Relaxed surfaces of AsMn3Ni12 (Im-3m)

Miller indices refer to the conventional cell with roughly a = 7.1 Å. A slab's termination, or an adsorbate's site, needn't be the most stable one. Unless it was free, the lattice is the bulk crystal's, which may come from another functional.

A (111) slab (5 As, 15 Mn and 60 Ni atoms, net moment 84.6 μB), relaxed in RPBE:
80
Lattice="10.2113 0 0 5.1056 8.8432 0 0 0 22.6263" pbc="T T F"
As 0 0 7.139
Mn 7.673 4.43 7.066
Mn 12.749 4.43 7.066
Mn 10.211 8.826 7.066
Ni 2.538 0.005 7.185
Ni 7.674 0.005 7.185
Ni 1.273 2.195 7.185
Ni 3.836 2.215 7.221
Ni 6.375 2.215 7.221
Ni 8.938 2.195 7.185
Ni 5.106 4.414 7.221
Ni 10.211 4.423 7.205
Ni 3.841 6.643 7.185
Ni 6.37 6.643 7.185
Ni 8.936 6.632 7.205
Ni 11.487 6.632 7.205
Ni 3.826 0.715 9.22
Ni 6.385 0.715 9.22
As 5.106 2.948 9.229
Mn 10.211 2.941 9.232
Ni 2.532 2.956 9.22
Ni 7.679 2.956 9.22
Ni 3.812 5.172 9.22
Ni 6.4 5.172 9.22
Ni 8.925 5.153 9.225
Ni 11.497 5.153 9.225
Mn 7.652 7.373 9.232
Ni 10.211 7.381 9.225
Mn 12.77 7.373 9.232
Ni 1.268 0.732 9.254
Ni 8.943 0.732 9.254
Ni 5.106 7.379 9.254
Mn 2.553 1.474 11.313
Ni 5.106 1.469 11.292
Mn 7.658 1.474 11.313
Ni 10.211 1.479 11.334
Ni 3.825 3.687 11.292
Ni 6.387 3.687 11.292
Ni 8.934 3.683 11.313
Ni 11.488 3.683 11.313
Mn 5.106 5.895 11.313
Ni 7.657 5.895 11.313
As 10.211 5.895 11.313
Ni 12.766 5.895 11.313
Ni 6.387 8.104 11.334
Ni 8.934 8.108 11.313
Ni 11.488 8.108 11.313
Ni 14.036 8.104 11.334
As 0 0 13.397
Mn 5.106 0.007 13.395
Ni 3.838 2.216 13.372
Ni 6.374 2.216 13.372
Ni 8.932 2.233 13.406
Ni 11.491 2.233 13.406
Mn 2.559 4.418 13.395
Ni 5.106 4.412 13.372
Mn 7.652 4.418 13.395
Ni 10.211 4.41 13.401
Ni 6.4 6.619 13.406
Ni 8.925 6.638 13.401
Ni 11.497 6.638 13.401
Ni 14.023 6.619 13.406
Ni 7.679 8.835 13.406
Ni 12.744 8.835 13.406
Ni 1.27 0.733 15.405
Ni 8.942 0.733 15.405
Ni 3.832 0.753 15.442
Ni 6.379 0.753 15.442
Ni 2.568 2.943 15.442
Ni 7.643 2.943 15.442
Ni 3.841 5.148 15.442
Ni 6.37 5.148 15.442
Ni 8.936 5.159 15.421
Ni 11.487 5.159 15.421
Ni 5.106 7.377 15.405
Ni 10.211 7.368 15.421
As 5.106 2.948 15.487
Mn 10.211 2.965 15.56
Mn 7.673 7.361 15.56
Mn 12.749 7.361 15.56

A (111) slab with H added as an adsorbate (5 As, 1 H, 15 Mn and 60 Ni atoms, net moment 83 μB), relaxed in RPBE with the first 48 atoms held:
81
Lattice="10.2113 0 0 5.1056 8.8432 0 0 0 22.6263" pbc="T T F"
Mn 7.673 4.43 5.816
Mn 12.749 4.43 5.816
Mn 10.211 8.826 5.816
As 0 0 5.889
Ni 2.538 0.005 5.935
Ni 7.674 0.005 5.935
Ni 1.273 2.195 5.935
Ni 8.938 2.195 5.935
Ni 3.841 6.643 5.935
Ni 6.37 6.643 5.935
Ni 3.836 2.215 5.971
Ni 6.375 2.215 5.971
Ni 5.106 4.414 5.971
Ni 10.211 4.423 5.955
Ni 8.936 6.632 5.955
Ni 11.487 6.632 5.955
Ni 1.268 0.732 8.004
Ni 3.826 0.715 7.97
Ni 6.385 0.715 7.97
Ni 8.943 0.732 8.004
As 5.106 2.948 7.979
Mn 10.211 2.941 7.982
Ni 2.532 2.956 7.97
Ni 7.679 2.956 7.97
Ni 3.812 5.172 7.97
Ni 6.4 5.172 7.97
Ni 8.925 5.153 7.975
Ni 11.497 5.153 7.975
Ni 5.106 7.379 8.004
Mn 7.652 7.373 7.982
Ni 10.211 7.381 7.975
Mn 12.77 7.373 7.982
Ni 5.106 1.469 10.042
Ni 3.825 3.687 10.042
Ni 6.387 3.687 10.042
Mn 2.553 1.474 10.063
Mn 7.658 1.474 10.063
Ni 10.211 1.479 10.084
Ni 8.934 3.683 10.063
Ni 11.488 3.683 10.063
Mn 5.106 5.895 10.063
Ni 7.657 5.895 10.063
As 10.211 5.895 10.063
Ni 12.766 5.895 10.063
Ni 6.387 8.104 10.084
Ni 8.934 8.108 10.063
Ni 11.488 8.108 10.063
Ni 14.036 8.104 10.084
As 0 0 12.14
Mn 5.106 0.005 12.144
Ni 3.836 2.215 12.118
Ni 6.375 2.215 12.118
Mn 2.557 4.419 12.144
Ni 5.106 4.414 12.118
Mn 7.654 4.419 12.144
Ni 10.211 4.408 12.149
Ni 8.923 6.639 12.149
Ni 11.499 6.639 12.149
Ni 8.932 2.226 12.16
Ni 11.49 2.226 12.16
Ni 6.394 6.623 12.16
Ni 14.029 6.623 12.16
Ni 7.673 8.838 12.16
Ni 12.75 8.838 12.16
Ni 1.267 0.731 14.192
Ni 8.944 0.731 14.192
Ni 3.832 0.755 14.185
Ni 6.379 0.755 14.185
Ni 2.57 2.941 14.185
As 5.106 2.948 14.225
Ni 7.641 2.941 14.185
Ni 3.844 5.147 14.185
Ni 6.368 5.147 14.185
Ni 8.935 5.159 14.169
Ni 11.488 5.159 14.169
Ni 5.106 7.38 14.192
Ni 10.211 7.369 14.169
Mn 10.211 2.979 14.307
Mn 7.686 7.354 14.307
Mn 12.737 7.354 14.307
H 0 0 15.114

A (111) slab with H added as an adsorbate (5 As, 1 H, 15 Mn and 60 Ni atoms, net moment 83.3 μB), relaxed in RPBE with the first 48 atoms held:
81
Lattice="10.2113 0 0 5.1056 8.8432 0 0 0 22.6263" pbc="T T F"
Mn 7.673 4.43 5.816
Mn 12.749 4.43 5.816
Mn 10.211 8.826 5.816
As 0 0 5.889
Ni 2.538 0.005 5.935
Ni 7.674 0.005 5.935
Ni 1.273 2.195 5.935
Ni 8.938 2.195 5.935
Ni 3.841 6.643 5.935
Ni 6.37 6.643 5.935
Ni 3.836 2.215 5.971
Ni 6.375 2.215 5.971
Ni 5.106 4.414 5.971
Ni 10.211 4.423 5.955
Ni 8.936 6.632 5.955
Ni 11.487 6.632 5.955
Ni 1.268 0.732 8.004
Ni 3.826 0.715 7.97
Ni 6.385 0.715 7.97
Ni 8.943 0.732 8.004
As 5.106 2.948 7.979
Mn 10.211 2.941 7.982
Ni 2.532 2.956 7.97
Ni 7.679 2.956 7.97
Ni 3.812 5.172 7.97
Ni 6.4 5.172 7.97
Ni 8.925 5.153 7.975
Ni 11.497 5.153 7.975
Ni 5.106 7.379 8.004
Mn 7.652 7.373 7.982
Ni 10.211 7.381 7.975
Mn 12.77 7.373 7.982
Ni 5.106 1.469 10.042
Ni 3.825 3.687 10.042
Ni 6.387 3.687 10.042
Mn 2.553 1.474 10.063
Mn 7.658 1.474 10.063
Ni 10.211 1.479 10.084
Ni 8.934 3.683 10.063
Ni 11.488 3.683 10.063
Mn 5.106 5.895 10.063
Ni 7.657 5.895 10.063
As 10.211 5.895 10.063
Ni 12.766 5.895 10.063
Ni 6.387 8.104 10.084
Ni 8.934 8.108 10.063
Ni 11.488 8.108 10.063
Ni 14.036 8.104 10.084
Mn 5.106 0.004 12.144
Ni 3.836 2.214 12.117
Ni 6.376 2.214 12.117
Mn 2.557 4.419 12.143
Ni 5.106 4.411 12.12
Mn 7.654 4.419 12.143
Ni 8.924 6.638 12.15
Ni 11.498 6.638 12.15
As 10.211 0.006 12.151
Ni 8.93 2.23 12.152
Ni 11.492 2.23 12.152
Ni 10.211 4.405 12.157
Ni 6.398 6.62 12.155
Ni 14.025 6.62 12.155
Ni 7.666 8.839 12.167
Ni 12.757 8.839 12.167
Ni 1.278 0.729 14.193
Ni 8.933 0.729 14.193
Ni 3.832 0.754 14.184
Ni 6.379 0.754 14.184
As 5.106 2.944 14.233
Ni 2.581 2.951 14.184
Ni 7.631 2.951 14.184
Ni 3.842 5.148 14.187
Ni 6.369 5.148 14.187
Ni 8.937 5.153 14.169
Ni 11.485 5.153 14.169
Ni 5.106 7.359 14.156
Ni 10.211 7.366 14.169
Mn 10.211 2.966 14.311
Mn 7.679 7.355 14.307
Mn 12.744 7.355 14.307
H 10.211 1.195 15.177

A (111) slab with H added as an adsorbate (5 As, 1 H, 15 Mn and 60 Ni atoms, net moment 83.5 μB), relaxed in RPBE with the first 48 atoms held:
81
Lattice="10.2113 0 0 5.1056 8.8432 0 0 0 22.6263" pbc="T T F"
Mn 7.673 4.43 5.816
Mn 12.749 4.43 5.816
Mn 10.211 8.826 5.816
As 0 0 5.889
Ni 2.538 0.005 5.935
Ni 7.674 0.005 5.935
Ni 1.273 2.195 5.935
Ni 8.938 2.195 5.935
Ni 3.841 6.643 5.935
Ni 6.37 6.643 5.935
Ni 3.836 2.215 5.971
Ni 6.375 2.215 5.971
Ni 5.106 4.414 5.971
Ni 10.211 4.423 5.955
Ni 8.936 6.632 5.955
Ni 11.487 6.632 5.955
Ni 1.268 0.732 8.004
Ni 3.826 0.715 7.97
Ni 6.385 0.715 7.97
Ni 8.943 0.732 8.004
As 5.106 2.948 7.979
Mn 10.211 2.941 7.982
Ni 2.532 2.956 7.97
Ni 7.679 2.956 7.97
Ni 3.812 5.172 7.97
Ni 6.4 5.172 7.97
Ni 8.925 5.153 7.975
Ni 11.497 5.153 7.975
Ni 5.106 7.379 8.004
Mn 7.652 7.373 7.982
Ni 10.211 7.381 7.975
Mn 12.77 7.373 7.982
Ni 5.106 1.469 10.042
Ni 3.825 3.687 10.042
Ni 6.387 3.687 10.042
Mn 2.553 1.474 10.063
Mn 7.658 1.474 10.063
Ni 10.211 1.479 10.084
Ni 8.934 3.683 10.063
Ni 11.488 3.683 10.063
Mn 5.106 5.895 10.063
Ni 7.657 5.895 10.063
As 10.211 5.895 10.063
Ni 12.766 5.895 10.063
Ni 6.387 8.104 10.084
Ni 8.934 8.108 10.063
Ni 11.488 8.108 10.063
Ni 14.036 8.104 10.084
Mn 5.101 0.01 12.149
Ni 3.837 2.215 12.121
Ni 6.374 2.214 12.117
Mn 2.559 4.412 12.149
Ni 5.105 4.413 12.117
Mn 7.653 4.419 12.145
Ni 10.213 4.409 12.148
Ni 8.925 6.64 12.148
Ni 11.496 6.637 12.145
As 0.008 0.004 12.158
Ni 8.932 2.23 12.156
Ni 11.495 2.232 12.155
Ni 6.397 6.621 12.156
Ni 14.021 6.618 12.153
Ni 7.681 8.838 12.155
Ni 12.742 8.834 12.153
Ni 1.254 0.724 14.2
Ni 8.935 0.732 14.155
Ni 3.841 0.75 14.244
Ni 6.377 0.75 14.185
Ni 7.644 2.941 14.189
Ni 2.57 2.951 14.244
As 5.124 2.958 14.222
Ni 3.838 5.147 14.185
Ni 6.369 5.149 14.189
Ni 8.936 5.159 14.167
Ni 11.489 5.157 14.164
Ni 5.101 7.372 14.155
Ni 10.211 7.372 14.164
Mn 10.202 2.97 14.308
Mn 7.673 7.35 14.308
Mn 12.746 7.359 14.303
H 2.488 1.437 15.078

A (111) slab with CO added as an adsorbate (5 As, 1 C, 15 Mn, 60 Ni and 1 O atoms, net moment 82.4 μB), relaxed in RPBE with the first 48 atoms held:
82
Lattice="10.2113 0 0 5.1056 8.8432 0 0 0 22.6263" pbc="T T F"
Mn 7.673 4.43 5.816
Mn 12.749 4.43 5.816
Mn 10.211 8.826 5.816
As 0 0 5.889
Ni 2.538 0.005 5.935
Ni 7.674 0.005 5.935
Ni 1.273 2.195 5.935
Ni 8.938 2.195 5.935
Ni 3.841 6.643 5.935
Ni 6.37 6.643 5.935
Ni 3.836 2.215 5.971
Ni 6.375 2.215 5.971
Ni 5.106 4.414 5.971
Ni 10.211 4.423 5.955
Ni 8.936 6.632 5.955
Ni 11.487 6.632 5.955
Ni 1.268 0.732 8.004
Ni 3.826 0.715 7.97
Ni 6.385 0.715 7.97
Ni 8.943 0.732 8.004
As 5.106 2.948 7.979
Mn 10.211 2.941 7.982
Ni 2.532 2.956 7.97
Ni 7.679 2.956 7.97
Ni 3.812 5.172 7.97
Ni 6.4 5.172 7.97
Ni 8.925 5.153 7.975
Ni 11.497 5.153 7.975
Ni 5.106 7.379 8.004
Mn 7.652 7.373 7.982
Ni 10.211 7.381 7.975
Mn 12.77 7.373 7.982
Ni 5.106 1.469 10.042
Ni 3.825 3.687 10.042
Ni 6.387 3.687 10.042
Mn 2.553 1.474 10.063
Mn 7.658 1.474 10.063
Ni 10.211 1.479 10.084
Ni 8.934 3.683 10.063
Ni 11.488 3.683 10.063
Mn 5.106 5.895 10.063
Ni 7.657 5.895 10.063
As 10.211 5.895 10.063
Ni 12.766 5.895 10.063
Ni 6.387 8.104 10.084
Ni 8.934 8.108 10.063
Ni 11.488 8.108 10.063
Ni 14.036 8.104 10.084
As -0.001 0 12.138
Mn 5.106 0.005 12.145
Ni 3.834 2.214 12.118
Ni 6.377 2.214 12.118
Mn 2.557 4.419 12.145
Ni 5.106 4.416 12.118
Mn 7.655 4.419 12.145
Ni 10.211 4.408 12.146
Ni 8.923 6.639 12.146
Ni 11.5 6.639 12.146
Ni 8.935 2.22 12.163
Ni 11.488 2.22 12.163
Ni 6.391 6.628 12.163
Ni 14.032 6.628 12.163
Ni 7.667 8.838 12.163
Ni 12.756 8.838 12.163
Ni 1.27 0.732 14.232
Ni 8.942 0.733 14.233
Ni 3.835 0.757 14.186
Ni 6.377 0.757 14.187
Ni 2.574 2.942 14.186
As 5.106 2.948 14.227
Ni 7.638 2.942 14.187
Ni 3.845 5.143 14.186
Ni 6.368 5.144 14.186
Ni 8.934 5.157 14.165
Ni 11.49 5.157 14.165
Ni 5.107 7.378 14.232
Ni 10.212 7.371 14.165
Mn 10.212 2.994 14.301
Mn 7.7 7.345 14.301
Mn 12.724 7.345 14.301
C 5.108 8.842 15.542
O 10.209 0.001 16.739

A (111) slab with CO added as an adsorbate (5 As, 1 C, 15 Mn, 60 Ni and 1 O atoms, net moment 83.1 μB), relaxed in RPBE with the first 48 atoms held:
82
Lattice="10.2113 0 0 5.1056 8.8432 0 0 0 22.6263" pbc="T T F"
Mn 7.673 4.43 5.816
Mn 12.749 4.43 5.816
Mn 10.211 8.826 5.816
As 0 0 5.889
Ni 2.538 0.005 5.935
Ni 7.674 0.005 5.935
Ni 1.273 2.195 5.935
Ni 8.938 2.195 5.935
Ni 3.841 6.643 5.935
Ni 6.37 6.643 5.935
Ni 3.836 2.215 5.971
Ni 6.375 2.215 5.971
Ni 5.106 4.414 5.971
Ni 10.211 4.423 5.955
Ni 8.936 6.632 5.955
Ni 11.487 6.632 5.955
Ni 1.268 0.732 8.004
Ni 3.826 0.715 7.97
Ni 6.385 0.715 7.97
Ni 8.943 0.732 8.004
As 5.106 2.948 7.979
Mn 10.211 2.941 7.982
Ni 2.532 2.956 7.97
Ni 7.679 2.956 7.97
Ni 3.812 5.172 7.97
Ni 6.4 5.172 7.97
Ni 8.925 5.153 7.975
Ni 11.497 5.153 7.975
Ni 5.106 7.379 8.004
Mn 7.652 7.373 7.982
Ni 10.211 7.381 7.975
Mn 12.77 7.373 7.982
Ni 5.106 1.469 10.042
Ni 3.825 3.687 10.042
Ni 6.387 3.687 10.042
Mn 2.553 1.474 10.063
Mn 7.658 1.474 10.063
Ni 10.211 1.479 10.084
Ni 8.934 3.683 10.063
Ni 11.488 3.683 10.063
Mn 5.106 5.895 10.063
Ni 7.657 5.895 10.063
As 10.211 5.895 10.063
Ni 12.766 5.895 10.063
Ni 6.387 8.104 10.084
Ni 8.934 8.108 10.063
Ni 11.488 8.108 10.063
Ni 14.036 8.104 10.084
Ni 3.831 2.213 12.13
Ni 6.375 2.213 12.112
Ni 5.104 4.415 12.111
Mn 7.654 4.419 12.144
Ni 10.215 4.41 12.148
Ni 8.926 6.642 12.147
Ni 11.497 6.638 12.147
As 0.012 0.006 12.156
Ni 2.566 0 12.161
Mn 5.097 0.012 12.152
Ni 1.283 2.223 12.16
Ni 8.932 2.231 12.154
Mn 2.558 4.408 12.152
Ni 6.398 6.619 12.153
Ni 14.022 6.617 12.152
Ni 12.741 8.835 12.152
Ni 8.951 0.734 14.149
Ni 5.111 7.387 14.149
Ni 6.378 0.758 14.183
Ni 7.653 2.944 14.187
As 5.148 2.973 14.2
Ni 3.844 5.145 14.182
Ni 6.374 5.157 14.187
Ni 8.939 5.162 14.165
Ni 11.497 5.157 14.165
Ni 10.214 7.378 14.165
Ni 1.286 0.743 14.283
Ni 3.824 0.764 14.295
Ni 2.575 2.929 14.296
Mn 10.199 2.978 14.302
Mn 7.677 7.344 14.303
Mn 12.754 7.364 14.301
C 2.435 1.412 15.625
O 2.527 1.459 16.814
